Relaxed structures: RbBiO3

In RbBiO3, every Rb atom was replaced by K, Cs or Tl. Each began in the structure of RbBiO3, and the atoms and the lattice relaxed within its symmetry.

RbBiO3 (Pm-3m), relaxed in PBEsol (VASP):
{"group": "Pm-3m", "cell": {"a": 4.257}, "sites": [["Bi", "1b", 0.5, 0.5, 0.5], ["O", "3c", 0, 0.5, 0.5], ["Rb", "1a", 0, 0, 0]]}

CsBiO3 (Pm-3m), relaxed in PBEsol (VASP):
{"group": "Pm-3m", "cell": {"a": 4.336}, "sites": [["Bi", "1b", 0.5, 0.5, 0.5], ["Cs", "1a", 0, 0, 0], ["O", "3c", 0, 0.5, 0.5]]}

TlBiO3 (Pm-3m), unstable to distortion according to a learned potential, relaxed in PBEsol (VASP):
{"group": "Pm-3m", "cell": {"a": 4.245}, "sites": [["Bi", "1b", 0.5, 0.5, 0.5], ["O", "3c", 0, 0.5, 0.5], ["Tl", "1a", 0, 0, 0]]}

CsBiO3 (Pm-3m), held on the lattice of RbBiO3, relaxed in PBEsol (VASP):
{"group": "Pm-3m", "cell": {"a": 4.257}, "sites": [["Bi", "1b", 0.5, 0.5, 0.5], ["Cs", "1a", 0, 0, 0], ["O", "3c", 0, 0.5, 0.5]]}
